Relaxed structures: F-43m AlSb(110) on Cmcm BaZnOS(110)

3 cells of AlSb(110) on 2 of BaZnOS(110), with [001] along [001]; the film is strained by +2.7% and −1.1% in the plane and +0.0% along its normal. The learned potential PET-MAD placed the film on the substrate, for up to three pairs of terminations. DFT then relaxed up to 6 Å on each side of the interface, with the rest of the substrate held and the rest of the film rigid, and the same atoms of each slab alone.

The interface (33 Al, 20 Ba, 20 O, 20 S, 33 Sb and 20 Zn atoms), relaxed in r2SCAN+rVV10:
146
Lattice="6.0943 0 0 0 13.4263 0 0 0 56" pbc="T T F"
S 1.523 3.465 7.104
S 1.523 10.178 7.104
Ba 4.57 2.953 7.685
Ba 4.57 9.666 7.685
Ba 1.523 0.067 8.348
Ba 1.523 6.78 8.348
S 4.569 6.024 8.438
S 4.569 12.737 8.438
Zn 1.523 3.237 9.367
Zn 1.523 9.95 9.367
O 3.061 2.078 9.849
O 6.072 2.082 9.85
O 3.061 8.791 9.849
O 6.072 8.795 9.85
Zn 4.569 0.824 10.172
Zn 4.569 7.537 10.172
S 1.524 5.017 10.923
S 1.524 11.73 10.923
Ba 4.571 3.988 11.297
Ba 4.571 10.701 11.297
Ba 1.522 1.367 12.076
Ba 1.522 8.08 12.076
S 4.569 0.287 12.425
S 4.569 7 12.425
Zn 1.524 4.467 13.19
Zn 1.524 11.18 13.19
O 0 3.259 13.56
O 3.047 3.259 13.56
O 0 9.972 13.56
O 3.047 9.972 13.56
Zn 4.571 2.05 13.93
Zn 4.571 8.764 13.93
S 1.524 6.209 14.713
S 1.524 12.922 14.713
Ba 4.571 5.146 15.038
Ba 4.571 11.859 15.038
Ba 1.524 2.523 15.841
Ba 1.524 9.236 15.841
S 4.571 1.46 16.167
S 4.571 8.173 16.167
Zn 1.524 5.619 16.95
Zn 1.524 12.332 16.95
O 0 4.41 17.32
O 3.047 4.41 17.32
O 0 11.123 17.32
O 3.047 11.123 17.32
Zn 4.571 3.202 17.69
Zn 4.571 9.915 17.69
S 1.524 0.647 18.472
S 1.524 7.36 18.472
Ba 4.571 6.297 18.798
Ba 4.571 13.01 18.798
Ba 1.524 3.675 19.601
Ba 1.524 10.388 19.601
S 4.571 2.611 19.927
S 4.571 9.325 19.927
Zn 1.514 0.066 20.745
Zn 1.6 6.752 20.72
O 3.108 5.537 20.999
O 3.019 12.273 21.012
O 0.078 5.491 21.104
O 6.036 12.308 21.148
Zn 4.58 4.331 21.52
Zn 4.488 11.055 21.462
S 1.527 8.537 22.214
S 1.491 1.807 22.41
Ba 4.72 7.371 22.419
Ba 4.596 0.839 22.461
Ba 1.377 11.459 23.272
Ba 1.456 4.999 23.478
S 4.424 10.135 23.627
S 4.519 3.761 23.788
O 3.108 13.088 24.188
O 3.083 6.784 24.256
Zn 2.573 8.57 24.41
Zn 2.1 1.213 24.547
Zn 4.328 11.939 24.954
Zn 4.261 5.618 25.228
O 5.887 6.65 25.239
O 6.057 12.533 25.31
Al 0.501 7.245 26.685
Sb 1.848 9.67 26.706
Al 0.61 12.127 26.853
Sb 2.041 0.952 27.097
Sb 2.312 5.289 27.055
Al 0.909 3.198 27.641
Al 3.501 9.661 28.861
Sb 5.125 7.51 28.979
Sb 5.073 11.897 28.981
Al 3.722 0.772 29.131
Sb 5.014 3.105 29.284
Al 3.6 5.366 29.318
Sb 2.056 0.735 31.239
Al 0.502 7.572 31.218
Sb 2.09 9.736 31.182
Al 0.515 11.921 31.205
Al 0.612 3 31.334
Sb 1.964 5.311 31.366
Al 3.59 0.787 33.431
Sb 5.088 3.025 33.431
Al 3.59 5.263 33.431
Sb 5.088 7.5 33.431
Al 3.59 9.738 33.431
Sb 5.088 11.976 33.431
Sb 2.041 0.787 35.61
Al 0.543 3.025 35.61
Sb 2.041 5.263 35.61
Al 0.543 7.5 35.61
Sb 2.041 9.738 35.61
Al 0.543 11.976 35.61
Al 3.59 0.787 37.789
Sb 5.088 3.025 37.789
Al 3.59 5.263 37.789
Sb 5.088 7.5 37.789
Al 3.59 9.738 37.789
Sb 5.088 11.976 37.789
Sb 2.041 0.787 39.968
Al 0.543 3.025 39.968
Sb 2.041 5.263 39.968
Al 0.543 7.5 39.968
Sb 2.041 9.738 39.968
Al 0.543 11.976 39.968
Al 3.59 0.787 42.147
Sb 5.088 3.025 42.147
Al 3.59 5.263 42.147
Sb 5.088 7.5 42.147
Al 3.59 9.738 42.147
Sb 5.088 11.976 42.147
Sb 2.066 0.797 44.344
Al 0.558 3.034 44.307
Sb 2.066 5.272 44.344
Al 0.558 7.51 44.307
Sb 2.066 9.748 44.344
Al 0.558 11.985 44.307
Sb 5.063 3.04 46.468
Sb 5.063 7.516 46.468
Sb 5.063 11.991 46.468
Al 3.561 0.803 46.592
Al 3.561 5.278 46.592
Al 3.561 9.754 46.592
Al 1.009 3.041 48.139
Al 1.009 7.516 48.139
Al 1.009 11.992 48.139
Sb 2.232 0.802 48.912
Sb 2.232 5.278 48.912
Sb 2.232 9.753 48.912

The strained slab of F-43m AlSb(110) alone (33 Al and 33 Sb atoms), relaxed in r2SCAN+rVV10:
66
Lattice="6.0943 0 0 0 13.4263 0 0 0 35.84" pbc="T T F"
Sb 2.237 0.778 6.798
Sb 2.237 5.255 6.798
Sb 2.237 9.73 6.798
Al 1.015 3.017 7.571
Al 1.014 7.493 7.57
Al 1.013 11.968 7.569
Al 3.567 0.779 9.117
Al 3.567 5.255 9.117
Al 3.567 9.73 9.117
Sb 5.07 3.017 9.243
Sb 5.07 7.492 9.242
Sb 5.07 11.968 9.242
Sb 2.072 0.773 11.366
Al 0.565 3.011 11.403
Sb 2.072 5.249 11.366
Al 0.565 7.486 11.403
Sb 2.072 9.724 11.365
Al 0.565 11.961 11.402
Al 3.597 0.764 13.562
Sb 5.095 3.002 13.562
Al 3.597 5.239 13.562
Sb 5.095 7.477 13.562
Al 3.597 9.715 13.562
Sb 5.095 11.952 13.562
Sb 2.047 0.764 15.741
Al 0.549 3.002 15.741
Sb 2.047 5.239 15.741
Al 0.549 7.477 15.741
Sb 2.047 9.715 15.741
Al 0.549 11.953 15.741
Al 3.597 0.764 17.92
Sb 5.095 3.002 17.92
Al 3.597 5.239 17.92
Sb 5.095 7.477 17.92
Al 3.597 9.715 17.92
Sb 5.095 11.952 17.92
Sb 2.047 0.764 20.099
Al 0.549 3.002 20.099
Sb 2.047 5.239 20.099
Al 0.549 7.477 20.099
Sb 2.047 9.715 20.099
Al 0.549 11.953 20.099
Al 3.597 0.764 22.278
Sb 5.095 3.002 22.278
Al 3.597 5.239 22.278
Sb 5.095 7.477 22.278
Al 3.597 9.715 22.278
Sb 5.095 11.952 22.278
Al 0.564 3.011 24.437
Al 0.564 7.486 24.437
Al 0.564 11.962 24.437
Sb 2.072 0.773 24.475
Sb 2.072 5.249 24.475
Sb 2.072 9.724 24.475
Sb 5.07 3.017 26.598
Sb 5.07 7.492 26.598
Sb 5.07 11.968 26.598
Al 3.567 0.78 26.723
Al 3.567 5.255 26.723
Al 3.567 9.73 26.723
Al 1.015 3.017 28.27
Al 1.015 7.493 28.27
Al 1.015 11.968 28.27
Sb 2.238 0.779 29.043
Sb 2.238 5.254 29.043
Sb 2.238 9.73 29.043

The interface (33 Al, 20 Ba, 20 O, 20 S, 33 Sb and 20 Zn atoms), relaxed in r2SCAN+rVV10:
146
Lattice="6.0943 0 0 0 13.4263 0 0 0 56" pbc="T T F"
Ba 1.526 0.262 7.091
S 4.569 5.927 7.109
Ba 1.526 6.975 7.091
S 4.569 12.64 7.109
Zn 1.525 3.242 8.426
Zn 1.525 9.956 8.426
O 0.084 2.05 8.505
O 2.96 2.047 8.498
O 0.084 8.763 8.505
O 2.96 8.76 8.498
Zn 4.571 0.891 8.617
Zn 4.571 7.605 8.617
S 1.524 5.123 9.57
S 1.524 11.836 9.57
Ba 4.571 4.001 9.699
Ba 4.571 10.714 9.699
Ba 1.522 1.305 10.844
Ba 1.522 8.018 10.844
S 4.568 0.315 10.984
S 4.568 7.028 10.984
Zn 1.524 4.447 11.821
Zn 1.524 11.161 11.821
O 0 3.259 12.159
O 3.047 3.259 12.159
O 0 9.972 12.159
O 3.047 9.972 12.159
Zn 4.571 2.05 12.529
Zn 4.571 8.764 12.529
S 1.524 6.209 13.312
S 1.524 12.922 13.312
Ba 4.571 5.146 13.637
Ba 4.571 11.859 13.637
Ba 1.524 2.523 14.44
Ba 1.524 9.236 14.44
S 4.571 1.46 14.766
S 4.571 8.173 14.766
Zn 1.524 5.619 15.548
Zn 1.524 12.332 15.548
O 0 4.41 15.918
O 3.047 4.41 15.918
O 0 11.123 15.918
O 3.047 11.123 15.918
Zn 4.571 3.202 16.289
Zn 4.571 9.915 16.289
S 1.524 0.647 17.071
S 1.524 7.36 17.071
Ba 4.571 6.297 17.397
Ba 4.571 13.01 17.397
Ba 1.524 3.675 18.2
Ba 1.524 10.388 18.2
S 4.571 2.611 18.526
S 4.571 9.325 18.526
Zn 1.524 0.057 19.308
Zn 1.524 6.77 19.308
O 0.009 5.538 19.632
O 3.044 5.547 19.619
O 0.007 12.268 19.677
O 3.052 12.273 19.685
Zn 4.568 4.367 20.011
Zn 4.578 11.073 20.017
S 1.512 8.533 20.837
S 1.526 1.721 20.971
Ba 4.572 7.429 21.004
Ba 4.584 0.704 21.082
Ba 1.515 4.812 21.995
Ba 1.55 11.539 22.062
S 4.554 3.794 22.25
S 4.593 10.511 22.289
O 3.159 6.734 23.102
Zn 1.546 7.75 23.104
O 6.024 6.67 23.206
Zn 1.598 1.054 23.328
O 3.21 0.025 23.387
O 6.093 13.377 23.456
Zn 4.525 5.542 23.778
Zn 4.596 12.193 23.859
Ba 4.73 1.903 24.509
Ba 4.724 8.498 24.5
S 1.527 3.075 24.709
S 1.548 9.367 24.76
Sb 3.602 6.026 26.592
Al 2.118 3.75 26.806
Al 2.252 8.595 26.782
Sb 3.892 10.877 26.793
Sb 3.622 1.717 27.503
Al 2.474 12.883 27.614
Al 5.084 6.177 28.868
Sb 0.614 8.399 28.933
Sb 0.609 4.037 29.021
Al 5.219 10.642 29.091
Sb 0.533 12.88 29.31
Al 5.331 1.795 29.407
Al 2.159 4.046 31.232
Sb 3.716 6.238 31.207
Al 2.117 8.401 31.207
Sb 3.671 10.613 31.27
Al 2.251 12.89 31.349
Sb 3.624 1.774 31.408
Al 5.229 1.735 33.455
Sb 0.633 3.972 33.456
Al 5.229 6.21 33.455
Sb 0.633 8.448 33.456
Al 5.229 10.686 33.455
Sb 0.633 12.923 33.456
Sb 3.68 1.734 35.635
Al 2.182 3.972 35.634
Sb 3.68 6.21 35.635
Al 2.182 8.448 35.634
Sb 3.68 10.685 35.635
Al 2.182 12.923 35.634
Al 5.229 1.735 37.813
Sb 0.633 3.972 37.814
Al 5.229 6.21 37.813
Sb 0.633 8.448 37.814
Al 5.229 10.686 37.813
Sb 0.633 12.923 37.814
Sb 3.68 1.734 39.993
Al 2.182 3.972 39.993
Sb 3.68 6.21 39.993
Al 2.182 8.448 39.993
Sb 3.68 10.685 39.993
Al 2.182 12.923 39.993
Al 5.229 1.735 42.172
Sb 0.633 3.972 42.172
Al 5.229 6.21 42.172
Sb 0.633 8.448 42.172
Al 5.229 10.686 42.172
Sb 0.633 12.923 42.172
Al 2.197 3.982 44.331
Al 2.197 8.457 44.331
Al 2.197 12.932 44.331
Sb 3.704 1.744 44.368
Sb 3.704 6.22 44.368
Sb 3.704 10.695 44.368
Sb 0.608 3.987 46.492
Sb 0.608 8.463 46.492
Sb 0.608 12.938 46.492
Al 5.2 1.75 46.617
Al 5.2 6.226 46.617
Al 5.2 10.701 46.617
Al 2.647 3.988 48.163
Al 2.647 8.463 48.163
Al 2.647 12.939 48.163
Sb 3.871 1.75 48.936
Sb 3.871 6.225 48.936
Sb 3.871 10.7 48.936

The interface (33 Al, 20 Ba, 20 O, 20 S, 33 Sb and 20 Zn atoms), relaxed in r2SCAN+rVV10:
146
Lattice="6.0943 0 0 0 13.4263 0 0 0 56" pbc="T T F"
Zn 1.523 2.069 6.976
Zn 1.523 8.782 6.976
O 3.07 1.114 7.338
O 6.076 1.108 7.341
O 3.07 7.827 7.338
O 6.076 7.821 7.341
Zn 4.57 0.054 7.576
Zn 4.57 6.768 7.576
S 1.522 4.039 8.066
S 1.522 10.752 8.066
Ba 4.571 2.984 8.493
Ba 4.571 9.697 8.493
Ba 1.523 0.135 9.346
Ba 1.523 6.848 9.346
S 4.567 5.845 9.666
S 4.567 12.558 9.666
Zn 1.524 3.32 10.326
Zn 1.524 10.033 10.326
O 3.054 2.145 10.762
O 6.088 2.144 10.763
O 3.054 8.859 10.762
O 6.088 8.857 10.763
Zn 4.57 0.936 11.123
Zn 4.57 7.65 11.123
S 1.524 5.057 11.92
S 1.524 11.771 11.92
Ba 4.571 3.994 12.246
Ba 4.571 10.707 12.246
Ba 1.524 1.372 13.049
Ba 1.524 8.085 13.049
S 4.571 0.308 13.375
S 4.571 7.022 13.375
Zn 1.524 4.467 14.157
Zn 1.524 11.18 14.157
O 0 3.259 14.527
O 3.047 3.259 14.527
O 0 9.972 14.527
O 3.047 9.972 14.527
Zn 4.571 2.05 14.897
Zn 4.571 8.764 14.897
S 1.524 6.209 15.68
S 1.524 12.922 15.68
Ba 4.571 5.146 16.005
Ba 4.571 11.859 16.005
Ba 1.524 2.523 16.809
Ba 1.524 9.236 16.809
S 4.571 1.46 17.134
S 4.571 8.173 17.134
Zn 1.524 5.619 17.917
Zn 1.524 12.332 17.917
O 0 4.41 18.287
O 3.047 4.41 18.287
O 0 11.123 18.287
O 3.047 11.123 18.287
Zn 4.571 3.202 18.657
Zn 4.571 9.915 18.657
S 1.512 7.4 19.358
S 1.528 0.619 19.46
Ba 4.558 6.319 19.744
Ba 4.577 13.026 19.787
Ba 1.532 10.391 20.54
Ba 1.519 3.644 20.59
S 4.578 9.374 20.912
S 4.573 2.635 20.966
Zn 1.499 6.825 21.572
Zn 1.552 0.141 21.748
O 2.991 5.565 21.935
O 6.078 5.583 21.97
O 0.005 12.327 22.13
O 3.085 12.325 22.116
Zn 4.531 4.486 22.405
Zn 4.591 11.121 22.434
S 1.513 8.436 23.132
S 1.562 1.79 23.303
Ba 4.629 0.882 23.616
Ba 4.542 7.62 23.571
Ba 1.534 11.299 24.126
Ba 1.435 4.944 24.196
S 4.395 4.616 24.832
S 4.476 10.576 24.776
Sb 0.502 7.517 26.754
Al 5.22 9.906 26.936
Sb 0.677 3.011 27.01
Al 5.165 5.175 27.013
Sb 0.593 12.159 27.179
Al 5.441 0.926 27.782
Al 1.892 7.538 29.039
Sb 3.475 5.335 29.103
Sb 3.519 9.724 29.053
Al 1.993 3.117 29.29
Al 2.081 11.967 29.325
Sb 3.428 0.856 29.396
Al 5.009 5.349 31.332
Sb 0.483 7.539 31.335
Al 5.014 9.727 31.321
Sb 0.425 3.112 31.424
Sb 0.444 11.964 31.416
Al 5.121 0.824 31.457
Sb 3.502 0.826 33.555
Al 2.004 3.064 33.555
Sb 3.502 5.302 33.555
Al 2.004 7.54 33.555
Sb 3.502 9.777 33.555
Al 2.004 12.015 33.555
Al 5.051 0.826 35.734
Sb 0.455 3.064 35.734
Al 5.051 5.302 35.734
Sb 0.455 7.539 35.734
Al 5.051 9.777 35.734
Sb 0.455 12.015 35.734
Sb 3.502 0.826 37.913
Al 2.004 3.064 37.913
Sb 3.502 5.302 37.913
Al 2.004 7.54 37.913
Sb 3.502 9.777 37.913
Al 2.004 12.015 37.913
Al 5.051 0.826 40.092
Sb 0.455 3.064 40.092
Al 5.051 5.302 40.092
Sb 0.455 7.539 40.092
Al 5.051 9.777 40.092
Sb 0.455 12.015 40.092
Sb 3.502 0.826 42.271
Al 2.004 3.064 42.271
Sb 3.502 5.302 42.271
Al 2.004 7.54 42.271
Sb 3.502 9.777 42.271
Al 2.004 12.015 42.271
Al 5.066 0.836 44.431
Al 5.066 5.311 44.431
Al 5.066 9.787 44.431
Sb 0.48 3.074 44.468
Sb 0.48 7.549 44.468
Sb 0.48 12.024 44.468
Sb 3.478 0.842 46.592
Sb 3.478 5.317 46.592
Sb 3.478 9.792 46.592
Al 1.975 3.08 46.716
Al 1.975 7.555 46.716
Al 1.975 12.031 46.716
Al 5.517 0.842 48.263
Al 5.517 5.317 48.263
Al 5.517 9.793 48.263
Sb 0.646 3.079 49.036
Sb 0.646 7.554 49.036
Sb 0.646 12.03 49.036
